Relaxed structures from a DFT study of these cases:
- a 2-atom Al cluster on Si(111), with one CH3 on each top Si atom
- a single Al adatom on Si(111), with one CH3 on each top Si atom
- a 3-atom Al cluster on Si(111), with one CH3 on each top Si atom
- a 4-atom Al cluster on Si(111), with one CH3 on each top Si atom
- a 5-atom Al cluster on Si(111), with one CH3 on each top Si atom
- a 6-atom Al cluster on Si(111), with one CH3 on each top Si atom

They can include metastable forms and reference structures, such as a clean host or a free molecule. Learned potentials proposed many of the starting structures, and made any amorphous part.

A slab (Al5C9H36Si54, net moment 1 μB), relaxed in PBEsol with the first 27 atoms held:
104
Lattice="11.531 0 0 -5.7655 9.9861 0 0 0 29.4" pbc="T T F"
H 1.919 1.111 2
H 5.762 1.111 2
H 9.606 1.111 2
H -0.003 4.44 2
H 3.841 4.44 2
H 7.684 4.44 2
H -1.925 7.769 2
H 1.919 7.769 2
H 5.762 7.769 2
Si 1.919 1.111 3.496
Si 5.762 1.111 3.496
Si 9.606 1.111 3.496
Si -0.003 4.44 3.496
Si 3.841 4.44 3.496
Si 7.684 4.44 3.496
Si -1.925 7.769 3.496
Si 1.919 7.769 3.496
Si 5.762 7.769 3.496
Si 3.841 0.002 4.28
Si 7.684 0.002 4.28
Si 11.528 0.002 4.28
Si 1.919 3.33 4.28
Si 5.762 3.33 4.28
Si 9.606 3.33 4.28
Si -0.003 6.659 4.28
Si 3.841 6.659 4.28
Si 7.684 6.659 4.28
Si -0.002 0.003 6.625
Si 3.841 0.003 6.625
Si 7.683 0.003 6.625
Si 1.918 3.33 6.625
Si 5.762 3.33 6.625
Si 9.606 3.331 6.626
Si -0.004 6.66 6.625
Si 3.841 6.659 6.625
Si 7.685 6.659 6.625
Si -0.004 2.221 7.408
Si 3.84 2.221 7.408
Si 7.684 2.221 7.408
Si -1.925 5.55 7.407
Si 1.918 5.549 7.404
Si 5.763 5.549 7.404
Si -3.846 8.879 7.407
Si -0.004 8.879 7.407
Si 3.841 8.88 7.402
Si 3.841 8.883 9.747
Si -0.004 2.221 9.756
Si 3.84 2.219 9.757
Si 7.685 2.222 9.756
Si 1.917 5.549 9.75
Si 5.764 5.548 9.751
Si -1.925 5.551 9.755
Si -3.844 8.88 9.755
Si -0.005 8.881 9.755
Si 1.917 1.112 10.546
Si 5.764 1.113 10.547
Si 9.606 1.113 10.547
Si -0.004 4.441 10.542
Si 3.839 4.441 10.537
Si 7.685 4.44 10.544
Si -1.924 7.768 10.547
Si 1.92 7.771 10.529
Si 5.762 7.769 10.529
C 0.001 4.445 12.448
C 3.838 4.449 12.445
C 7.68 4.444 12.449
C 1.931 7.776 12.439
C 5.754 7.77 12.439
C 1.914 1.109 12.451
C 5.76 1.114 12.452
C 9.601 1.112 12.451
C -1.922 7.77 12.451
H 2.564 0.312 12.845
H 6.411 0.32 12.849
H 0.897 0.944 12.843
H 4.744 0.948 12.843
H 8.583 0.957 12.843
H 2.277 2.071 12.848
H 6.123 2.077 12.845
H 9.972 2.071 12.845
H 8.33 3.648 12.848
H 0.657 3.652 12.842
H 4.487 3.651 12.842
H -1.012 4.279 12.848
H 2.821 4.291 12.841
H 6.663 4.277 12.841
H 0.363 5.411 12.838
H 4.207 5.415 12.83
H 8.039 5.407 12.845
H -1.271 6.974 12.847
H 2.583 6.974 12.824
H 6.399 6.97 12.836
H -2.937 7.605 12.848
H 0.918 7.618 12.842
H 4.729 7.61 12.816
H -1.557 8.732 12.843
H 2.309 8.739 12.819
H 6.118 8.734 12.831
H 10.24 0.311 12.857
Al 5.239 5.157 15.715
Al 1.856 5.581 15.75
Al 5.17 7.757 15.728
Al 2.6 8.082 15.769
Al 3.643 6.026 17.405

A slab (Al5C9H36Si54, net moment 1 μB), relaxed in rev-vdW-DF2 with the first 27 atoms held:
104
Lattice="11.531 0 0 -5.7655 9.9861 0 0 0 29.4" pbc="T T F"
H 1.919 1.111 2
H 5.762 1.111 2
H 9.606 1.111 2
H -0.003 4.44 2
H 3.841 4.44 2
H 7.684 4.44 2
H -1.925 7.769 2
H 1.919 7.769 2
H 5.762 7.769 2
Si 1.919 1.111 3.496
Si 5.762 1.111 3.496
Si 9.606 1.111 3.496
Si -0.003 4.44 3.496
Si 3.841 4.44 3.496
Si 7.684 4.44 3.496
Si -1.925 7.769 3.496
Si 1.919 7.769 3.496
Si 5.762 7.769 3.496
Si 3.841 0.002 4.28
Si 7.684 0.002 4.28
Si 11.528 0.002 4.28
Si 1.919 3.33 4.28
Si 5.762 3.33 4.28
Si 9.606 3.33 4.28
Si -0.003 6.659 4.28
Si 3.841 6.659 4.28
Si 7.684 6.659 4.28
Si -0.002 0.003 6.636
Si 3.84 0.002 6.635
Si 7.683 0.003 6.636
Si 1.918 3.329 6.636
Si 5.762 3.329 6.636
Si 9.606 3.33 6.637
Si -0.004 6.66 6.636
Si 3.841 6.659 6.636
Si 7.684 6.66 6.636
Si -0.003 2.221 7.43
Si 3.84 2.22 7.43
Si 7.684 2.221 7.43
Si 1.918 5.549 7.424
Si 5.763 5.548 7.425
Si -1.925 5.55 7.429
Si -3.845 8.879 7.429
Si -0.004 8.879 7.429
Si 3.841 8.88 7.423
Si -0.004 2.219 9.788
Si 3.839 2.218 9.788
Si 7.684 2.22 9.788
Si 1.915 5.548 9.779
Si 5.763 5.546 9.78
Si -1.926 5.551 9.786
Si -3.843 8.88 9.787
Si -0.007 8.881 9.787
Si 3.841 8.883 9.777
Si 1.917 1.112 10.587
Si 5.763 1.113 10.587
Si 9.605 1.111 10.585
Si -0.005 4.44 10.578
Si 3.838 4.44 10.571
Si 7.685 4.44 10.581
Si -1.924 7.768 10.587
Si 1.92 7.77 10.562
Si 5.762 7.768 10.562
C 1.913 1.11 12.503
C 5.761 1.114 12.503
C 9.602 1.11 12.5
C -0.001 4.444 12.493
C 3.837 4.448 12.487
C 7.682 4.444 12.496
C -1.922 7.768 12.503
C 1.931 7.773 12.48
C 5.755 7.767 12.48
H 2.548 0.304 12.899
H 6.396 0.309 12.901
H 10.227 0.3 12.904
H 0.897 0.964 12.897
H 4.746 0.967 12.897
H 8.585 0.973 12.895
H 2.294 2.063 12.9
H 6.141 2.068 12.898
H 9.99 2.06 12.896
H 0.64 3.643 12.889
H 4.472 3.643 12.885
H 8.317 3.64 12.895
H -1.013 4.296 12.895
H 2.821 4.305 12.884
H 6.665 4.293 12.888
H 0.377 5.401 12.882
H 4.22 5.405 12.874
H 8.056 5.398 12.893
H -1.286 6.963 12.899
H 2.568 6.963 12.866
H 6.389 6.96 12.876
H -2.937 7.62 12.901
H 0.918 7.63 12.884
H 4.733 7.622 12.862
H -1.542 8.721 12.897
H 2.322 8.727 12.864
H 6.133 8.722 12.874
Al 5.311 5.173 15.889
Al 1.836 5.588 15.914
Al 5.196 7.805 15.898
Al 2.596 8.117 15.935
Al 3.658 6.019 17.57

A slab (Al6C9H36Si54), relaxed in r2SCAN+rVV10 with the first 27 atoms held:
105
Lattice="11.531 0 0 -5.7655 9.9861 0 0 0 29.4" pbc="T T F"
H 1.919 1.111 2
H 5.762 1.111 2
H 9.606 1.111 2
H -0.003 4.44 2
H 3.841 4.44 2
H 7.684 4.44 2
H -1.925 7.769 2
H 1.919 7.769 2
H 5.762 7.769 2
Si 1.919 1.111 3.496
Si 5.762 1.111 3.496
Si 9.606 1.111 3.496
Si -0.003 4.44 3.496
Si 3.841 4.44 3.496
Si 7.684 4.44 3.496
Si -1.925 7.769 3.496
Si 1.919 7.769 3.496
Si 5.762 7.769 3.496
Si 3.841 0.002 4.28
Si 7.684 0.002 4.28
Si 11.528 0.002 4.28
Si 1.919 3.33 4.28
Si 5.762 3.33 4.28
Si 9.606 3.33 4.28
Si -0.003 6.659 4.28
Si 3.841 6.659 4.28
Si 7.684 6.659 4.28
Si -0.003 0.005 6.631
Si 3.835 0.004 6.631
Si 7.682 0.004 6.632
Si 1.916 3.329 6.631
Si 5.759 3.333 6.633
Si 9.603 3.333 6.633
Si -0.006 6.66 6.631
Si 3.84 6.66 6.631
Si 7.682 6.662 6.633
Si -0.008 2.224 7.428
Si 3.836 2.224 7.428
Si 7.679 2.224 7.426
Si 1.915 5.548 7.417
Si -1.93 5.553 7.427
Si 5.759 5.553 7.428
Si -3.851 8.882 7.43
Si -0.011 8.882 7.417
Si 3.839 8.883 7.418
Si -0.007 2.226 9.783
Si 3.833 2.227 9.781
Si 7.678 2.229 9.779
Si -1.932 5.557 9.78
Si 1.917 5.551 9.765
Si 5.76 5.556 9.782
Si -3.852 8.884 9.784
Si -0.014 8.885 9.765
Si 3.842 8.883 9.766
Si 1.911 7.776 10.535
Si 1.911 1.117 10.585
Si 5.754 1.116 10.569
Si 9.596 1.115 10.568
Si -0.009 4.45 10.569
Si 3.835 4.448 10.575
Si 7.678 4.446 10.584
Si -1.931 7.776 10.58
Si 5.755 7.776 10.581
C 1.905 7.768 12.432
C 1.908 1.119 12.491
C 5.758 1.1 12.476
C 9.589 1.107 12.48
C 7.675 4.441 12.489
C -0.01 4.456 12.481
C 3.826 4.451 12.482
C -1.931 7.772 12.486
C 5.742 7.777 12.486
H 6.374 0.276 12.846
H 2.512 6.952 12.83
H 0.896 7.65 12.831
H 2.307 8.697 12.841
H 2.527 0.31 12.883
H 10.203 0.29 12.864
H 0.898 0.987 12.883
H 4.75 0.97 12.873
H 8.572 0.98 12.86
H 6.163 2.031 12.878
H 9.986 2.046 12.872
H 2.298 2.06 12.883
H 0.604 3.643 12.875
H 4.432 3.635 12.879
H 8.294 3.632 12.881
H -1.024 4.337 12.868
H 2.812 4.334 12.869
H 6.664 4.306 12.879
H 0.392 5.4 12.857
H 4.229 5.389 12.87
H 8.062 5.382 12.884
H -1.332 6.947 12.876
H 6.358 6.968 12.882
H 4.73 7.646 12.875
H -2.944 7.665 12.879
H -1.516 8.7 12.883
H 6.131 8.717 12.881
Al 6.74 0.138 15.922
Al 2.622 5.817 15.942
Al 9.211 0.852 15.99
Al 0.152 5.098 15.996
Al 0.465 7.704 16.124
Al 3.13 8.236 16.144

A slab (Al6C9H36Si54), relaxed in r2SCAN+rVV10 with the first 27 atoms held:
105
Lattice="11.531 0 0 -5.7655 9.9861 0 0 0 29.4" pbc="T T F"
H 1.919 1.111 2
H 5.762 1.111 2
H 9.606 1.111 2
H -0.003 4.44 2
H 3.841 4.44 2
H 7.684 4.44 2
H -1.925 7.769 2
H 1.919 7.769 2
H 5.762 7.769 2
Si 1.919 1.111 3.496
Si 5.762 1.111 3.496
Si 9.606 1.111 3.496
Si -0.003 4.44 3.496
Si 3.841 4.44 3.496
Si 7.684 4.44 3.496
Si -1.925 7.769 3.496
Si 1.919 7.769 3.496
Si 5.762 7.769 3.496
Si 3.841 0.002 4.28
Si 7.684 0.002 4.28
Si 11.528 0.002 4.28
Si 1.919 3.33 4.28
Si 5.762 3.33 4.28
Si 9.606 3.33 4.28
Si -0.003 6.659 4.28
Si 3.841 6.659 4.28
Si 7.684 6.659 4.28
Si 3.836 0.003 6.635
Si 7.681 0.003 6.635
Si 11.524 0.004 6.636
Si 1.914 3.333 6.634
Si 5.759 3.333 6.635
Si 9.604 3.333 6.634
Si -0.007 6.659 6.635
Si 3.837 6.661 6.636
Si 7.68 6.661 6.636
Si -0.009 2.225 7.426
Si 3.833 2.225 7.422
Si 7.68 2.225 7.421
Si -1.931 5.553 7.427
Si 1.913 5.553 7.428
Si 5.757 5.553 7.427
Si -3.853 8.881 7.426
Si -0.009 8.879 7.421
Si 3.835 8.881 7.426
Si -0.01 2.227 9.782
Si 3.83 2.228 9.775
Si 7.681 2.228 9.775
Si -1.932 5.554 9.784
Si 1.911 5.556 9.785
Si 5.756 5.557 9.783
Si -3.855 8.885 9.782
Si -0.01 8.881 9.774
Si 3.834 8.885 9.782
Si 1.909 1.118 10.576
Si 5.753 1.118 10.551
Si 9.597 1.119 10.576
Si -0.012 4.446 10.579
Si 3.832 4.446 10.575
Si 7.674 4.446 10.576
Si -1.935 7.776 10.573
Si 1.909 7.777 10.575
Si 5.753 7.776 10.579
C 1.903 1.118 12.481
C 5.744 1.118 12.455
C 9.588 1.115 12.482
C -0.021 4.446 12.486
C 3.828 4.436 12.482
C 7.668 4.432 12.484
C -1.939 7.784 12.481
C 1.898 7.785 12.483
C 5.748 7.771 12.485
H 4.73 1.002 12.845
H 6.147 2.055 12.846
H 2.519 0.309 12.879
H 6.352 0.302 12.853
H 10.193 0.296 12.875
H 0.891 0.991 12.87
H 8.575 0.999 12.873
H 9.992 2.049 12.879
H 2.297 2.057 12.875
H 0.593 3.634 12.88
H 4.444 3.62 12.866
H 8.267 3.603 12.866
H -1.034 4.318 12.872
H 2.816 4.303 12.871
H 6.653 4.321 12.872
H 0.372 5.386 12.878
H 4.223 5.372 12.883
H 8.081 5.359 12.886
H -1.32 6.978 12.881
H 2.5 6.968 12.885
H 6.357 6.953 12.874
H 4.734 7.649 12.873
H -2.951 7.66 12.871
H 0.883 7.678 12.87
H -1.546 8.73 12.861
H 2.307 8.723 12.867
H 6.148 8.706 12.881
Al 7.104 2.276 15.941
Al 4.392 2.289 15.966
Al -1.359 9.703 15.998
Al 1.324 9.692 16.026
Al 5.768 2.404 18.172
Al -0.039 9.782 18.242

A slab (Al6C9H36Si54), relaxed in r2SCAN+rVV10 with the first 27 atoms held:
105
Lattice="11.531 0 0 -5.7655 9.9861 0 0 0 29.4" pbc="T T F"
H 1.919 1.111 2
H 5.762 1.111 2
H 9.606 1.111 2
H -0.003 4.44 2
H 3.841 4.44 2
H 7.684 4.44 2
H -1.925 7.769 2
H 1.919 7.769 2
H 5.762 7.769 2
Si 1.919 1.111 3.496
Si 5.762 1.111 3.496
Si 9.606 1.111 3.496
Si -0.003 4.44 3.496
Si 3.841 4.44 3.496
Si 7.684 4.44 3.496
Si -1.925 7.769 3.496
Si 1.919 7.769 3.496
Si 5.762 7.769 3.496
Si 3.841 0.002 4.28
Si 7.684 0.002 4.28
Si 11.528 0.002 4.28
Si 1.919 3.33 4.28
Si 5.762 3.33 4.28
Si 9.606 3.33 4.28
Si -0.003 6.659 4.28
Si 3.841 6.659 4.28
Si 7.684 6.659 4.28
Si 0 0.003 6.627
Si 3.838 0.003 6.627
Si 7.684 0.002 6.628
Si 1.919 3.328 6.627
Si 5.762 3.331 6.629
Si 9.606 3.331 6.629
Si -0.004 6.658 6.627
Si 3.842 6.658 6.628
Si 7.684 6.66 6.629
Si -0.003 2.221 7.415
Si 3.84 2.22 7.415
Si 7.684 2.221 7.413
Si -1.926 5.55 7.414
Si 1.919 5.546 7.405
Si 5.764 5.55 7.416
Si -3.847 8.879 7.417
Si -0.006 8.879 7.405
Si 3.844 8.879 7.405
Si -0.009 8.879 9.75
Si -0.001 2.22 9.766
Si 3.838 2.222 9.766
Si 7.682 2.223 9.763
Si 1.921 5.545 9.75
Si -1.927 5.551 9.765
Si 5.765 5.551 9.767
Si -3.847 8.879 9.769
Si 3.846 8.877 9.751
Si 5.761 1.109 10.546
Si 9.604 1.109 10.544
Si -0.003 4.442 10.546
Si 1.918 7.769 10.514
Si 1.919 1.111 10.562
Si 3.842 4.442 10.552
Si 7.685 4.44 10.561
Si -1.924 7.769 10.557
Si 5.762 7.769 10.559
C 1.918 7.765 12.413
C 1.919 1.116 12.468
C 5.77 1.096 12.454
C 9.603 1.104 12.457
C 3.838 4.448 12.46
C 7.687 4.436 12.467
C 0 4.451 12.458
C -1.919 7.769 12.463
C 5.754 7.773 12.464
H 6.379 0.266 12.823
H 10.207 0.28 12.841
H 8.585 0.99 12.838
H 10.011 2.038 12.848
H -1.014 4.34 12.848
H 0.41 5.393 12.832
H 4.245 5.385 12.846
H 2.525 6.949 12.81
H 0.909 7.648 12.815
H 2.321 8.694 12.82
H 2.53 0.302 12.862
H 0.908 0.995 12.863
H 4.762 0.976 12.854
H 6.186 2.022 12.855
H 2.32 2.054 12.859
H 0.609 3.635 12.854
H 4.442 3.63 12.859
H 8.298 3.62 12.859
H 2.824 4.335 12.85
H 6.676 4.313 12.86
H 8.088 5.372 12.861
H -1.318 6.946 12.856
H 6.36 6.957 12.861
H -2.931 7.66 12.859
H 4.741 7.655 12.856
H -1.504 8.698 12.859
H 6.156 8.708 12.858
Al 6.76 0.13 15.897
Al 9.2 0.909 15.898
Al 0.198 5.082 15.916
Al 2.636 5.863 15.921
Al 0.492 7.687 16.121
Al 3.143 8.293 16.124

A slab (Al6C9H36Si54), relaxed in r2SCAN+rVV10 with the first 27 atoms held:
105
Lattice="11.531 0 0 -5.7655 9.9861 0 0 0 29.4" pbc="T T F"
H 1.919 1.111 2
H 5.762 1.111 2
H 9.606 1.111 2
H -0.003 4.44 2
H 3.841 4.44 2
H 7.684 4.44 2
H -1.925 7.769 2
H 1.919 7.769 2
H 5.762 7.769 2
Si 1.919 1.111 3.496
Si 5.762 1.111 3.496
Si 9.606 1.111 3.496
Si -0.003 4.44 3.496
Si 3.841 4.44 3.496
Si 7.684 4.44 3.496
Si -1.925 7.769 3.496
Si 1.919 7.769 3.496
Si 5.762 7.769 3.496
Si 3.841 0.002 4.28
Si 7.684 0.002 4.28
Si 11.528 0.002 4.28
Si 1.919 3.33 4.28
Si 5.762 3.33 4.28
Si 9.606 3.33 4.28
Si -0.003 6.659 4.28
Si 3.841 6.659 4.28
Si 7.684 6.659 4.28
Si 7.684 0 6.629
Si 11.525 0 6.629
Si 1.916 3.331 6.628
Si 5.763 3.33 6.627
Si 9.605 3.332 6.627
Si -0.004 6.655 6.628
Si 3.84 6.658 6.63
Si 7.684 6.656 6.628
Si -1.926 9.984 6.628
Si -0.007 2.221 7.409
Si 3.84 2.22 7.402
Si 7.685 2.22 7.409
Si -1.926 5.549 7.417
Si 1.918 5.548 7.417
Si 5.762 5.548 7.414
Si -3.849 8.875 7.41
Si -0.004 8.873 7.409
Si 3.839 8.876 7.418
Si 3.838 2.221 9.748
Si -0.012 2.223 9.757
Si 7.687 2.221 9.758
Si -1.927 5.547 9.769
Si 5.762 5.547 9.764
Si 1.915 5.55 9.768
Si -3.853 8.871 9.759
Si -0.005 8.867 9.758
Si 3.838 8.875 9.769
Si 1.913 1.11 10.523
Si 5.761 1.105 10.519
Si 3.838 4.436 10.547
Si 9.604 1.109 10.557
Si -0.005 4.438 10.56
Si 7.682 4.437 10.56
Si -1.93 7.768 10.556
Si 1.916 7.767 10.565
Si 5.758 7.764 10.561
C 1.907 1.113 12.428
C 5.766 1.101 12.425
C 9.602 1.11 12.464
C -0.001 4.433 12.466
C 3.853 4.423 12.456
C 7.685 4.44 12.467
C -1.939 7.777 12.465
C 1.912 7.767 12.471
C 5.765 7.756 12.469
H 1.291 0.294 12.808
H 5.157 0.288 12.826
H 2.914 0.988 12.83
H 6.784 0.983 12.802
H 5.366 2.041 12.812
H 1.504 2.051 12.818
H 4.877 4.304 12.822
H 6.782 7.637 12.85
H -2.349 8.716 12.847
H 8.999 0.288 12.855
H 10.614 0.997 12.859
H 9.192 2.042 12.857
H -0.607 3.613 12.857
H 3.257 3.599 12.855
H 7.093 3.615 12.867
H 1.011 4.316 12.859
H 8.7 4.339 12.857
H -0.406 5.366 12.862
H 3.455 5.355 12.862
H 7.269 5.371 12.859
H 1.308 6.945 12.859
H 5.163 6.938 12.87
H -2.548 6.958 12.854
H -0.931 7.665 12.869
H 2.924 7.652 12.863
H 1.502 8.697 12.87
H 5.367 8.691 12.868
Al 6.036 1.734 15.748
Al 1.67 0.839 15.794
Al 5.372 4.205 15.899
Al -3.419 8.356 15.931
Al 4.326 0.028 16.318
Al 3.388 2.559 16.295

A slab (Al6C9H36Si54), relaxed in r2SCAN+rVV10 with the first 27 atoms held:
105
Lattice="11.531 0 0 -5.7655 9.9861 0 0 0 29.4" pbc="T T F"
H 1.919 1.111 2
H 5.762 1.111 2
H 9.606 1.111 2
H -0.003 4.44 2
H 3.841 4.44 2
H 7.684 4.44 2
H -1.925 7.769 2
H 1.919 7.769 2
H 5.762 7.769 2
Si 1.919 1.111 3.496
Si 5.762 1.111 3.496
Si 9.606 1.111 3.496
Si -0.003 4.44 3.496
Si 3.841 4.44 3.496
Si 7.684 4.44 3.496
Si -1.925 7.769 3.496
Si 1.919 7.769 3.496
Si 5.762 7.769 3.496
Si 3.841 0.002 4.28
Si 7.684 0.002 4.28
Si 11.528 0.002 4.28
Si 1.919 3.33 4.28
Si 5.762 3.33 4.28
Si 9.606 3.33 4.28
Si -0.003 6.659 4.28
Si 3.841 6.659 4.28
Si 7.684 6.659 4.28
Si 3.84 0.002 6.629
Si 7.684 0 6.628
Si 11.528 0.001 6.629
Si 1.918 3.33 6.629
Si 5.761 3.33 6.628
Si 9.607 3.33 6.628
Si -0.001 6.66 6.628
Si 3.839 6.66 6.628
Si 7.684 6.66 6.628
Si -0.003 2.22 7.413
Si 3.839 2.221 7.413
Si 7.684 2.219 7.406
Si 1.919 5.549 7.414
Si -1.924 5.55 7.406
Si 5.76 5.55 7.406
Si -3.846 8.879 7.413
Si -0.004 8.878 7.413
Si 3.84 8.879 7.414
Si -0.003 2.219 9.763
Si 3.838 2.221 9.763
Si 7.684 2.215 9.754
Si -1.919 5.552 9.754
Si 1.922 5.551 9.765
Si 5.757 5.553 9.755
Si -3.846 8.88 9.763
Si -0.004 8.875 9.764
Si 3.838 8.88 9.765
Si 5.76 1.11 10.546
Si -0.001 4.439 10.547
Si 7.684 4.44 10.517
Si 5.762 7.771 10.547
Si 1.918 1.111 10.556
Si 9.606 1.113 10.555
Si 3.842 4.439 10.555
Si -1.926 7.768 10.555
Si 1.919 7.769 10.557
C 7.681 4.439 12.426
C 1.916 1.11 12.461
C 5.762 1.118 12.452
C 9.598 1.117 12.461
C -0.014 4.438 12.454
C 3.843 4.441 12.461
C -1.927 7.76 12.46
C 1.916 7.768 12.462
C 5.765 7.762 12.453
H 4.754 0.984 12.849
H 8.585 0.995 12.849
H 6.146 2.069 12.83
H 8.282 3.613 12.813
H -1.034 4.315 12.828
H 6.663 4.329 12.808
H 8.093 5.374 12.813
H 6.394 6.952 12.831
H 4.758 7.617 12.849
H 2.521 0.291 12.854
H 6.391 0.32 12.851
H 10.207 0.303 12.859
H 0.903 0.995 12.85
H 2.321 2.044 12.855
H 9.994 2.054 12.858
H 0.588 3.621 12.855
H 4.454 3.629 12.86
H 2.832 4.32 12.853
H 0.378 5.375 12.853
H 4.242 5.379 12.854
H -1.315 6.945 12.852
H 2.524 6.952 12.856
H -2.937 7.635 12.856
H 0.903 7.65 12.852
H -1.528 8.696 12.857
H 2.319 8.704 12.855
H 6.154 8.7 12.854
Al 7.001 2.909 15.747
Al -2.203 4.638 15.749
Al 6.726 5.792 15.748
Al 8.633 3.101 17.714
Al 6.047 4.247 17.711
Al -3.168 5.963 17.715

A slab (Al6C9H36Si54, net moment 2 μB), relaxed in r2SCAN+rVV10 with the first 27 atoms held:
105
Lattice="11.531 0 0 -5.7655 9.9861 0 0 0 29.4" pbc="T T F"
H 1.919 1.111 2
H 5.762 1.111 2
H 9.606 1.111 2
H -0.003 4.44 2
H 3.841 4.44 2
H 7.684 4.44 2
H -1.925 7.769 2
H 1.919 7.769 2
H 5.762 7.769 2
Si 1.919 1.111 3.496
Si 5.762 1.111 3.496
Si 9.606 1.111 3.496
Si -0.003 4.44 3.496
Si 3.841 4.44 3.496
Si 7.684 4.44 3.496
Si -1.925 7.769 3.496
Si 1.919 7.769 3.496
Si 5.762 7.769 3.496
Si 3.841 0.002 4.28
Si 7.684 0.002 4.28
Si 11.528 0.002 4.28
Si 1.919 3.33 4.28
Si 5.762 3.33 4.28
Si 9.606 3.33 4.28
Si -0.003 6.659 4.28
Si 3.841 6.659 4.28
Si 7.684 6.659 4.28
Si -0.001 0.001 6.625
Si 3.843 0.002 6.625
Si 7.684 0.001 6.625
Si -1.923 3.33 6.627
Si 1.921 3.329 6.626
Si 5.763 3.328 6.625
Si -3.845 6.658 6.626
Si -0.002 6.658 6.627
Si 3.842 6.657 6.625
Si 0 2.22 7.409
Si 3.842 2.22 7.414
Si 7.685 2.22 7.409
Si -1.923 5.548 7.411
Si 1.92 5.547 7.41
Si 5.764 5.546 7.407
Si -3.843 8.878 7.406
Si -0.002 8.877 7.41
Si 3.842 8.877 7.402
Si 3.843 8.877 9.747
Si 0.003 2.22 9.757
Si 3.843 2.22 9.764
Si 7.684 2.222 9.757
Si -1.921 5.548 9.76
Si 1.922 5.545 9.758
Si 5.765 5.544 9.754
Si -3.839 8.879 9.753
Si -0.003 8.878 9.758
Si 9.609 1.111 10.531
Si 7.688 4.44 10.55
Si 1.922 7.767 10.535
Si 5.768 7.767 10.524
Si 1.922 1.108 10.552
Si 5.766 1.11 10.552
Si 0 4.438 10.55
Si 3.845 4.44 10.554
Si -1.922 7.767 10.55
C 9.616 1.099 12.44
C 1.933 7.767 12.444
C 5.772 7.765 12.429
C 1.921 1.103 12.458
C 5.772 1.108 12.457
C 0 4.434 12.456
C 3.845 4.444 12.46
C 7.686 4.439 12.455
C -1.921 7.767 12.456
H 2.528 0.285 12.849
H 6.38 0.289 12.847
H 10.227 0.272 12.81
H 8.607 0.979 12.839
H 6.178 2.042 12.848
H 10.03 2.029 12.836
H 0.604 3.612 12.846
H 8.293 3.62 12.847
H -1.013 4.321 12.847
H 6.674 4.322 12.847
H 0.409 5.366 12.85
H 8.092 5.373 12.848
H -1.318 6.945 12.846
H 2.544 6.945 12.824
H 6.377 6.943 12.816
H 0.925 7.654 12.845
H 4.761 7.65 12.826
H -1.51 8.7 12.847
H 2.348 8.701 12.829
H 6.181 8.698 12.822
H 0.91 0.982 12.852
H 4.761 0.991 12.852
H 2.324 2.037 12.853
H 4.45 3.625 12.853
H 2.833 4.33 12.852
H 4.252 5.378 12.854
H -2.932 7.657 12.85
Al 10.312 0.271 15.898
Al 3.039 7.823 15.964
Al 5.737 7.829 16.008
Al 3.008 9.584 18.003
Al 4.205 7.159 18.129
Al 5.721 9.596 18.055

A slab (Al6C9H36Si54), relaxed in PBEsol with the first 27 atoms held:
105
Lattice="11.531 0 0 -5.7655 9.9861 0 0 0 29.4" pbc="T T F"
H 1.919 1.111 2
H 5.762 1.111 2
H 9.606 1.111 2
H -0.003 4.44 2
H 3.841 4.44 2
H 7.684 4.44 2
H -1.925 7.769 2
H 1.919 7.769 2
H 5.762 7.769 2
Si 1.919 1.111 3.496
Si 5.762 1.111 3.496
Si 9.606 1.111 3.496
Si -0.003 4.44 3.496
Si 3.841 4.44 3.496
Si 7.684 4.44 3.496
Si -1.925 7.769 3.496
Si 1.919 7.769 3.496
Si 5.762 7.769 3.496
Si 3.841 0.002 4.28
Si 7.684 0.002 4.28
Si 11.528 0.002 4.28
Si 1.919 3.33 4.28
Si 5.762 3.33 4.28
Si 9.606 3.33 4.28
Si -0.003 6.659 4.28
Si 3.841 6.659 4.28
Si 7.684 6.659 4.28
Si -0.001 0.004 6.625
Si 3.838 0.003 6.623
Si 7.684 0.002 6.625
Si 1.918 3.327 6.624
Si 5.762 3.331 6.627
Si 9.606 3.331 6.627
Si -0.004 6.658 6.624
Si 3.842 6.659 6.625
Si 7.685 6.66 6.626
Si -0.005 2.222 7.412
Si 3.841 2.221 7.408
Si 7.684 2.22 7.408
Si -1.925 5.549 7.408
Si 1.919 5.545 7.399
Si 5.764 5.55 7.408
Si -3.847 8.879 7.409
Si -0.007 8.879 7.398
Si 3.844 8.881 7.4
Si 1.921 5.546 9.743
Si -0.01 8.878 9.741
Si 3.846 8.877 9.744
Si -0.003 2.22 9.763
Si 3.837 2.223 9.756
Si 7.681 2.223 9.757
Si -1.928 5.552 9.757
Si 5.764 5.552 9.755
Si -3.848 8.879 9.757
Si 5.759 1.108 10.535
Si 9.602 1.108 10.542
Si -0.003 4.445 10.541
Si 3.842 4.442 10.541
Si 7.684 4.441 10.549
Si -1.925 7.77 10.547
Si 1.917 7.769 10.505
Si 5.762 7.769 10.548
Si 1.919 1.11 10.55
C 5.763 1.097 12.444
C 3.846 4.449 12.448
C 1.915 7.764 12.402
C 1.921 1.115 12.454
C 9.603 1.104 12.459
C 7.685 4.438 12.453
C 0.001 4.452 12.457
C -1.926 7.77 12.451
C 5.762 7.774 12.452
H 2.569 0.317 12.85
H 6.406 0.281 12.819
H 10.245 0.293 12.842
H 4.748 0.94 12.842
H 8.579 0.953 12.844
H 6.15 2.045 12.849
H 2.29 2.076 12.847
H 9.983 2.063 12.847
H 4.487 3.648 12.848
H 8.33 3.638 12.849
H -1.02 4.306 12.848
H 2.83 4.3 12.85
H 6.67 4.278 12.848
H 0.384 5.418 12.832
H 4.224 5.411 12.833
H 8.054 5.397 12.849
H 2.556 6.964 12.809
H 6.406 6.973 12.848
H -2.944 7.621 12.845
H 0.904 7.61 12.813
H 2.289 8.712 12.823
H 6.138 8.732 12.844
H 0.907 0.953 12.852
H 0.645 3.649 12.851
H -1.289 6.965 12.852
H 4.748 7.62 12.856
H -1.546 8.723 12.852
Al 6.755 0.1 15.7
Al 9.218 0.83 15.739
Al 2.694 5.821 15.722
Al 0.232 5.083 15.755
Al 0.502 7.681 16.108
Al 3.182 8.226 16.12
